Relaxed structures: F-43m CdSe(110) on Fd-3m Gd2Sn2O7(110)

3 cells of CdSe(110) on 1 of Gd2Sn2O7(110), with [1-1-2] along [1-10]; the film is strained by −1.5% and −1.5% in the plane and +1.6% along its normal. The learned potential PET-MAD placed the film on the substrate, for up to three pairs of terminations. DFT then relaxed up to 6 Å on each side of the interface, with the rest of the substrate held and the rest of the film rigid, and the same atoms of each slab alone.

The interface (33 Cd, 20 Gd, 70 O, 33 Se and 20 Sn atoms), relaxed in r2SCAN+rVV10:
176
Lattice="7.375 0 0 0 10.4299 0 0 0 56" pbc="T T F"
O 1.717 2.606 6.752
O 5.655 2.608 6.752
Sn 7.374 3.713 7.011
Gd 3.686 3.908 7.059
O 1.496 5.179 7.174
O 5.879 5.178 7.175
O 3.687 5.889 8.408
Sn 1.758 6.423 8.745
Sn 5.617 6.423 8.744
O 0 7.39 8.712
O 3.686 10.334 8.698
Gd 1.851 1.314 8.78
Gd 5.525 1.315 8.778
O 3.686 2.787 8.826
O 7.374 0.163 8.867
O -0.001 2.985 8.855
O 2.146 7.835 10.162
O 5.227 7.836 10.163
O 1.62 5.188 10.335
O 5.757 5.188 10.335
Sn 3.687 9.184 10.437
Gd 0 9.181 10.481
Sn 0.001 3.899 10.623
Gd 3.689 3.805 10.728
O 1.586 2.621 10.897
O 5.789 2.622 10.899
O 2.111 10.4 10.898
O 5.262 10.401 10.898
O 0 0.397 12.417
Sn 1.844 1.304 12.417
Sn 5.531 1.304 12.417
O 3.688 2.21 12.417
O 0 4.818 12.417
O 3.688 5.215 12.417
Gd 1.844 6.519 12.417
Gd 5.531 6.519 12.417
O 0 7.822 12.417
O 3.688 8.22 12.417
O 2.125 0 13.98
O 5.25 0 13.98
O 1.563 2.608 13.98
O 5.812 2.608 13.98
Sn 0 3.911 14.261
Gd 3.688 3.911 14.261
Gd 0 9.126 14.261
Sn 3.688 9.126 14.261
O 1.563 5.215 14.542
O 5.812 5.215 14.542
O 2.125 7.822 14.542
O 5.25 7.822 14.542
O 0 0 16.105
Gd 1.844 1.304 16.105
Gd 5.531 1.304 16.105
O 3.688 2.608 16.105
O 0 3.005 16.105
O 3.688 5.612 16.105
Sn 1.844 6.519 16.105
Sn 5.531 6.519 16.105
O 0 7.425 16.105
O 3.688 10.033 16.105
O 1.563 5.215 17.668
O 5.812 5.215 17.668
O 2.125 7.822 17.668
O 5.25 7.822 17.668
Sn 0 3.911 17.949
Gd 3.688 3.911 17.949
Gd 0 9.126 17.949
Sn 3.688 9.126 17.949
O 2.125 0 18.23
O 5.25 0 18.23
O 1.563 2.608 18.23
O 5.812 2.608 18.23
O 3.682 5.265 19.734
O 0.001 0.404 19.753
Sn 1.833 1.277 19.777
Sn 5.544 1.273 19.774
O 3.689 2.195 19.769
O 0.013 4.842 19.779
Gd 1.854 6.579 19.769
Gd 5.514 6.584 19.781
O 7.374 7.846 19.829
O 3.694 8.248 19.863
O 1.566 2.614 21.306
O 5.815 2.607 21.291
O 2.116 10.391 21.3
O 5.273 10.399 21.323
Gd 3.696 3.836 21.467
Sn 7.368 3.904 21.575
O 5.761 5.206 21.846
Gd 0.009 9.163 21.785
Sn 3.69 9.198 21.802
O 1.597 5.191 21.892
O 2.143 7.864 22.084
O 5.225 7.855 22.103
O 0.02 0.177 23.395
Gd 5.519 1.322 23.409
Gd 1.878 1.364 23.419
O 3.74 2.815 23.366
O 7.337 3.059 23.403
Sn 1.761 6.431 23.449
Sn 5.612 6.396 23.455
O 7.37 7.376 23.509
O 3.684 10.319 23.539
O 3.67 5.808 23.693
O 5.905 5.143 24.984
O 1.418 5.332 25.128
Gd 3.701 3.983 25.18
O 1.822 2.627 25.335
Sn 0.041 3.708 25.287
O 5.581 2.575 25.472
Se 6.154 9.86 26.888
Se 3.653 6.643 27.045
Cd 1.152 6.164 27.325
Cd 5.65 1.848 27.526
Cd 3.81 9.156 27.601
Se 0.173 3.74 27.926
Cd 1.892 2.381 29.311
Cd 4.677 5.84 29.323
Cd 6.98 9.468 29.342
Se 2.163 10.198 29.304
Se 4.344 3.204 29.353
Se 7.094 6.874 29.429
Cd 5.668 2.445 31.515
Se 3.383 6.705 31.495
Se 5.777 10.247 31.539
Se 0.795 3.235 31.591
Cd 0.883 5.863 31.565
Cd 3.294 9.341 31.559
Cd 2.052 2.409 33.732
Se 4.541 3.256 33.731
Cd 4.51 5.886 33.732
Se 7 6.732 33.731
Cd 6.969 9.363 33.732
Se 2.083 10.209 33.731
Cd 5.739 2.409 35.926
Se 0.854 3.256 35.925
Cd 0.823 5.886 35.926
Se 3.312 6.732 35.925
Cd 3.281 9.363 35.926
Se 5.77 10.209 35.925
Cd 2.052 2.409 38.12
Se 4.541 3.256 38.119
Cd 4.51 5.886 38.12
Se 7 6.732 38.119
Cd 6.969 9.363 38.12
Se 2.083 10.209 38.119
Cd 5.739 2.409 40.314
Se 0.854 3.256 40.313
Cd 0.823 5.886 40.314
Se 3.312 6.732 40.313
Cd 3.281 9.363 40.314
Se 5.77 10.209 40.313
Cd 2.052 2.409 42.508
Se 4.541 3.256 42.507
Cd 4.51 5.886 42.508
Se 7 6.732 42.507
Cd 6.969 9.363 42.508
Se 2.083 10.209 42.507
Cd 5.78 2.384 44.644
Cd 0.863 5.861 44.644
Cd 3.322 9.337 44.644
Se 0.896 3.228 44.738
Se 3.355 6.705 44.738
Se 5.813 10.182 44.738
Se 4.551 3.248 46.821
Se 7.009 6.724 46.821
Se 2.092 10.201 46.821
Cd 2.058 2.404 47.012
Cd 4.516 5.88 47.012
Cd 6.975 9.357 47.012
Cd 6.134 2.131 48.527
Cd 1.217 5.607 48.527
Cd 3.676 9.084 48.527
Se 0.997 3.156 49.28
Se 3.456 6.632 49.28
Se 5.914 10.109 49.28

The strained slab of F-43m CdSe(110) alone (33 Cd and 33 Se atoms), relaxed in r2SCAN+rVV10:
66
Lattice="7.375 0 0 0 10.4299 0 0 0 35.84" pbc="T T F"
Se 1.003 3.141 6.76
Se 3.459 6.617 6.761
Se 5.919 10.095 6.761
Cd 6.139 2.116 7.513
Cd 1.221 5.593 7.512
Cd 3.68 9.07 7.513
Cd 2.062 2.389 9.027
Cd 4.52 5.865 9.027
Cd 6.979 9.342 9.027
Se 4.553 3.233 9.22
Se 7.011 6.71 9.22
Se 2.095 10.187 9.22
Se 0.899 3.215 11.3
Se 3.358 6.691 11.3
Se 5.815 10.168 11.3
Cd 5.783 2.37 11.394
Cd 0.867 5.847 11.394
Cd 3.325 9.323 11.394
Cd 2.054 2.396 13.532
Se 4.543 3.242 13.531
Cd 4.512 5.873 13.532
Se 7.002 6.719 13.531
Cd 6.971 9.349 13.532
Se 2.085 10.196 13.531
Cd 5.742 2.396 15.726
Se 0.856 3.242 15.725
Cd 0.825 5.873 15.726
Se 3.314 6.719 15.725
Cd 3.283 9.349 15.726
Se 5.773 10.196 15.725
Cd 2.054 2.396 17.92
Se 4.543 3.242 17.919
Cd 4.512 5.873 17.92
Se 7.002 6.719 17.919
Cd 6.971 9.349 17.92
Se 2.085 10.196 17.919
Cd 5.742 2.396 20.114
Se 0.856 3.242 20.113
Cd 0.825 5.873 20.114
Se 3.314 6.719 20.113
Cd 3.283 9.349 20.114
Se 5.773 10.196 20.113
Cd 2.054 2.396 22.308
Se 4.543 3.242 22.307
Cd 4.512 5.873 22.308
Se 7.002 6.719 22.307
Cd 6.971 9.349 22.308
Se 2.085 10.196 22.307
Cd 5.782 2.371 24.444
Cd 0.866 5.847 24.444
Cd 3.324 9.324 24.444
Se 0.898 3.215 24.538
Se 3.357 6.692 24.538
Se 5.815 10.168 24.538
Se 4.553 3.234 26.621
Se 7.011 6.711 26.621
Se 2.094 10.187 26.621
Cd 2.06 2.39 26.813
Cd 4.518 5.867 26.813
Cd 6.977 9.344 26.813
Cd 6.136 2.118 28.328
Cd 1.22 5.594 28.328
Cd 3.678 9.071 28.328
Se 0.999 3.142 29.08
Se 3.458 6.619 29.08
Se 5.916 10.096 29.08
